Relaxed surfaces of TlV2SbO8 (Pnma)

Miller indices refer to the conventional cell with roughly a = 14.9 Å, b = 5.7 Å, c = 8.8 Å. A slab's termination, or an adsorbate's site, needn't be the most stable one. Unless it was free, the lattice is the bulk crystal's, which may come from another functional.

A (101) slab (64 O, 8 Sb, 8 Tl and 16 V atoms), relaxed in r2SCAN:
96
Lattice="5.5623 0 0 0 17.5558 0 0 0 30.5886" pbc="T T F"
Tl 4.172 15.005 7.612
O 1.391 15.424 8.245
O 4.172 1.474 8.283
Tl 1.391 2.942 9.031
O 0.065 9.147 9.168
O 2.716 9.147 9.168
O 0.05 6.437 9.27
O 2.731 6.437 9.27
O 4.172 16.585 9.411
Sb 1.391 7.787 9.602
V 4.172 0.662 9.682
O 4.172 4.181 9.735
V 1.391 14.875 9.765
O 2.809 13.837 9.912
O 5.534 13.837 9.912
V 4.172 9.757 9.992
V 4.172 5.736 10.068
O 4.172 11.477 10.078
O 0.068 1.15 10.623
O 2.713 1.15 10.623
O 1.391 16.151 10.906
Sb 4.172 13.167 11.143
O 1.391 4.323 11.409
O 1.391 7.745 11.481
O 4.172 9.159 11.477
Sb 1.391 0.357 11.808
O 4.172 6 11.775
O 4.172 14.88 12.087
O 2.828 12.375 12.372
O 5.516 12.375 12.372
O 1.391 2.027 12.91
V 1.391 3.755 12.909
O 0.025 17.221 13.064
O 2.756 17.221 13.064
V 1.391 7.933 13.205
V 4.172 16.189 13.205
V 1.391 12.869 13.271
O 1.391 14.46 13.406
O 1.391 9.496 13.602
O 2.822 4.363 13.746
O 5.521 4.363 13.746
Sb 4.172 5.775 13.751
O 2.818 7.209 13.874
O 5.526 7.209 13.874
Tl 4.172 10.349 13.881
O 4.172 15.643 14.727
O 1.391 12.167 14.863
Tl 4.172 1.91 14.99
Tl 1.391 16.062 15.599
O 4.172 5.805 15.726
O 1.391 2.329 15.862
Tl 1.391 7.623 16.707
O 0.037 10.763 16.715
O 2.744 10.763 16.715
Sb 1.391 12.198 16.838
O 0.041 13.61 16.842
O 2.74 13.61 16.842
O 4.172 8.476 16.987
O 4.172 3.512 17.183
V 4.172 5.103 17.317
V 1.391 1.783 17.384
V 4.172 10.039 17.384
O 2.806 0.751 17.524
O 5.537 0.751 17.524
V 4.172 14.218 17.68
O 4.172 15.945 17.678
O 0.046 5.597 18.217
O 2.735 5.597 18.217
O 1.391 3.092 18.502
Sb 4.172 0.059 18.781
O 1.391 11.972 18.813
O 1.391 8.814 19.112
O 4.172 10.227 19.107
O 4.172 13.649 19.18
Sb 1.391 4.805 19.445
O 4.172 1.821 19.683
O 2.849 16.822 19.966
O 5.495 16.822 19.966
O 1.391 6.495 20.511
V 1.391 12.236 20.52
V 1.391 8.215 20.597
O 0.028 4.136 20.677
O 2.753 4.136 20.677
V 4.172 3.097 20.824
O 1.391 13.791 20.853
V 1.391 17.311 20.907
Sb 4.172 10.185 20.987
O 1.391 1.387 21.178
O 2.832 11.535 21.319
O 5.512 11.535 21.319
O 2.846 8.826 21.421
O 5.497 8.826 21.421
Tl 4.172 15.03 21.558
O 4.172 2.548 22.344
O 1.391 16.498 22.305
Tl 1.391 2.968 22.977

A (001) slab (64 O, 8 Sb, 8 Tl and 16 V atoms), relaxed in r2SCAN:
96
Lattice="5.5623 0 0 0 15.1435 0 0 0 35.6344" pbc="T T F"
Tl 1.391 12.849 7.968
O 4.172 13.718 8.502
O 0.046 0.802 9.19
O 2.735 0.802 9.19
V 4.172 14.947 9.548
O 1.391 10.982 9.806
Sb 1.391 1.83 10.14
O 0.059 3.229 10.371
O 2.722 3.229 10.371
O 1.391 13.551 10.354
V 1.391 12.057 11.047
O 4.172 14.357 11.147
V 4.172 3.337 11.403
O 1.391 1.046 11.837
Tl 4.172 9.352 11.78
O 2.854 11.9 12.066
O 5.489 11.9 12.066
O 4.172 4.779 12.347
O 4.172 2.082 12.39
O 1.391 9.051 12.719
Sb 4.172 13.147 12.756
V 1.391 0.176 13.342
O 2.803 6.854 13.446
O 5.541 6.854 13.446
O 2.818 14.359 13.528
O 5.525 14.359 13.528
V 1.391 7.833 13.781
Sb 4.172 5.645 14.131
O 4.172 9.535 14.399
O 1.391 1.251 14.54
O 4.172 12.266 14.519
O 2.832 4.333 14.796
O 5.512 4.333 14.796
Tl 4.172 1.772 15.199
O 1.391 8.408 15.413
V 4.172 10.781 15.411
V 1.391 4.272 15.813
O 4.172 6.666 15.817
Tl 1.391 13.319 16.28
O 0.041 10.703 16.426
O 2.74 10.703 16.426
O 1.391 5.58 16.739
O 1.391 2.849 16.823
Sb 1.391 9.425 17.087
O 4.172 13.58 17.167
V 4.172 7.243 17.429
O 0.018 0.657 17.807
O 2.763 0.657 17.807
O 0.018 8.229 17.828
O 2.763 8.229 17.828
V 4.172 14.814 18.206
Sb 1.391 1.854 18.547
O 4.172 6.008 18.467
O 1.391 10.421 18.811
O 1.391 13.152 18.896
O 0.041 3.131 19.208
O 2.74 3.131 19.208
Tl 1.391 5.747 19.354
V 1.391 11.843 19.822
O 4.172 14.237 19.818
O 1.391 0.836 20.222
V 4.172 3.209 20.223
Tl 4.172 9.343 20.435
O 2.832 11.905 20.838
O 5.512 11.905 20.838
O 4.172 4.694 21.115
O 1.391 8.823 21.094
O 4.172 1.963 21.236
Sb 4.172 13.217 21.503
V 1.391 0.261 21.853
O 2.818 6.787 22.106
O 5.525 6.787 22.106
O 2.803 14.426 22.189
O 5.541 14.426 22.189
V 1.391 7.748 22.293
O 1.391 1.48 22.916
Sb 4.172 5.575 22.879
O 4.172 9.654 23.244
O 4.172 12.35 23.288
O 2.854 4.328 23.568
O 5.489 4.328 23.568
O 1.391 8.618 23.797
Tl 4.172 1.78 23.855
V 4.172 10.908 24.231
O 4.172 6.786 24.487
V 1.391 4.485 24.587
O 1.391 5.979 25.28
O 0.059 10.801 25.263
O 2.722 10.801 25.263
Sb 1.391 9.402 25.495
O 1.391 3.41 25.828
V 4.172 7.376 26.087
O 0.046 8.374 26.444
O 2.735 8.374 26.444
O 4.172 6.146 27.132
Tl 1.391 5.277 27.666

A (100) slab (32 O, 4 Sb, 4 Tl and 8 V atoms), relaxed in r2SCAN:
48
Lattice="5.5623 0 0 0 8.8814 0 0 0 31.5368" pbc="T T F"
O 4.172 5.369 7.639
O 0.078 3.265 8.943
O 2.703 3.265 8.943
V 4.172 4.324 8.889
Tl 4.172 7.531 9.131
O 4.172 5.268 10.234
Sb 1.391 3.15 10.331
O 1.391 7.491 10.498
O 1.391 4.827 11.211
O 0.064 2.266 11.472
O 2.717 2.266 11.472
V 1.391 6.472 11.753
V 4.172 2.703 12.403
O 2.801 6.773 12.729
O 5.542 6.773 12.729
O 4.172 4.332 12.943
Tl 1.391 0.713 13.697
O 4.172 1.702 13.66
Sb 4.172 6.043 13.933
O 1.391 3.402 13.996
O 4.172 7.809 14.82
O 2.825 5.376 15.212
O 5.518 5.376 15.212
V 1.391 4.356 15.282
O 0.044 0.935 16.325
O 2.737 0.935 16.325
V 4.172 8.797 16.255
O 1.391 3.368 16.717
O 4.172 7.843 17.541
Sb 1.391 1.602 17.604
Tl 4.172 5.154 17.84
O 1.391 6.143 17.876
O 1.391 8.773 18.594
O 0.02 2.333 18.808
O 2.761 2.333 18.808
V 1.391 7.144 19.134
V 4.172 2.032 19.784
O 2.845 6.707 20.065
O 5.499 6.707 20.065
O 4.172 0.387 20.326
O 4.172 3.05 21.039
Sb 4.172 7.59 21.206
O 1.391 0.827 21.303
Tl 1.391 3.09 22.406
O 2.859 7.706 22.593
O 5.484 7.706 22.593
V 1.391 8.764 22.647
O 1.391 0.928 23.898

A (101) slab (96 O, 12 Sb, 12 Tl and 24 V atoms), relaxed in r2SCAN with the first 54 atoms held:
144
Lattice="5.5623 0 0 0 17.5558 0 0 0 38.2497" pbc="T T F"
O 4.172 15.866 14.692
Tl 4.172 1.926 14.941
O 1.391 12.114 14.956
O 4.172 5.858 15.633
Tl 1.391 16.046 15.648
O 1.391 2.107 15.897
Tl 1.391 7.839 16.621
O 0.013 10.841 16.921
O 2.768 10.841 16.921
Sb 1.391 12.231 16.924
O 0.043 13.67 16.859
O 2.738 13.67 16.859
O 4.172 3.573 17.075
V 4.172 5.15 17.212
O 4.172 8.585 17.245
V 1.391 1.724 17.451
O 2.794 0.722 17.707
O 5.549 0.722 17.707
V 4.172 10.128 17.67
V 4.172 14.217 17.706
O 4.172 15.942 17.859
O 0.043 5.622 18.103
O 2.738 5.622 18.103
O 1.391 3.132 18.415
Sb 4.172 0.047 18.922
O 1.391 12.182 18.88
O 1.391 8.898 19.1
O 4.172 13.567 19.149
Sb 1.391 4.863 19.328
O 4.172 10.283 19.37
O 4.172 1.778 19.834
O 2.824 16.843 20.146
O 5.519 16.843 20.146
O 1.391 6.523 20.391
O 0.013 4.187 20.542
O 2.768 4.187 20.542
V 1.391 8.248 20.543
V 1.391 12.337 20.58
V 4.172 3.185 20.799
O 1.391 13.88 21.004
V 1.391 17.316 21.037
O 1.391 1.337 21.174
Sb 4.172 10.234 21.326
O 2.794 11.624 21.329
O 5.549 11.624 21.329
O 2.824 8.795 21.39
O 5.519 8.795 21.39
Tl 4.172 14.626 21.628
O 4.172 2.803 22.353
Tl 4.172 6.42 22.602
O 1.391 16.607 22.617
Tl 1.391 2.983 23.309
O 4.172 10.351 23.294
O 1.391 6.6 23.558
Tl 4.172 14.94 7.635
O 4.172 1.472 8.162
O 1.391 15.333 8.236
Tl 1.391 2.99 8.919
O 0.049 6.479 9.182
O 2.732 6.479 9.182
O 0.062 9.191 9.191
O 2.719 9.191 9.191
O 4.172 16.61 9.359
V 4.172 0.695 9.579
Sb 1.391 7.818 9.558
O 4.172 4.224 9.655
V 1.391 14.86 9.782
V 4.172 5.78 9.984
V 4.172 9.783 10.036
O 2.81 13.837 9.984
O 5.533 13.837 9.984
O 4.172 11.499 10.145
O 0.071 1.211 10.505
O 2.711 1.211 10.505
O 1.391 16.197 10.85
Sb 4.172 13.175 11.222
O 1.391 4.393 11.299
O 1.391 7.698 11.433
O 4.172 9.173 11.515
Sb 1.391 0.429 11.699
O 4.172 6.059 11.691
O 4.172 14.897 12.137
O 2.829 12.384 12.458
O 5.514 12.384 12.458
O 1.391 2.099 12.804
V 1.391 3.824 12.799
O 0.023 17.314 12.951
O 2.758 17.314 12.951
V 1.391 7.976 13.14
V 4.172 16.298 13.139
V 1.391 12.85 13.368
O 1.391 9.548 13.504
O 1.391 14.442 13.522
O 2.819 4.418 13.651
O 5.524 4.418 13.651
Sb 4.172 5.829 13.666
O 2.822 7.267 13.817
O 5.522 7.267 13.817
Tl 4.172 10.328 14.016
Tl 1.391 12.138 24.234
O 0.04 15.198 24.433
O 2.741 15.198 24.433
O 0.038 0.492 24.599
O 2.743 0.492 24.599
Sb 1.391 16.636 24.584
O 4.172 8.023 24.728
O 4.172 12.917 24.746
V 4.172 9.615 24.882
V 1.391 6.167 25.111
V 4.172 14.489 25.109
O 2.804 5.151 25.298
O 5.539 5.151 25.298
O 4.172 2.81 25.446
V 4.172 1.086 25.451
O 0.048 10.081 25.792
O 2.733 10.081 25.792
O 1.391 7.568 26.113
Sb 4.172 4.481 26.551
O 1.391 16.407 26.558
O 1.391 13.292 26.735
O 4.172 14.767 26.817
O 4.172 0.516 26.951
Sb 1.391 9.29 27.027
O 4.172 6.268 27.4
O 2.852 3.698 27.745
O 5.492 3.698 27.745
O 1.391 10.966 28.105
V 1.391 12.682 28.214
O 0.029 8.628 28.266
O 2.752 8.628 28.266
V 1.391 16.685 28.265
V 4.172 7.606 28.467
O 1.391 0.686 28.594
V 1.391 4.215 28.67
Sb 4.172 14.647 28.692
O 1.391 5.855 28.891
O 2.843 13.274 29.059
O 5.501 13.274 29.059
O 2.83 15.986 29.068
O 5.513 15.986 29.068
Tl 4.172 1.92 29.331
O 4.172 7.132 30.014
O 1.391 3.438 30.088
Tl 1.391 7.525 30.615
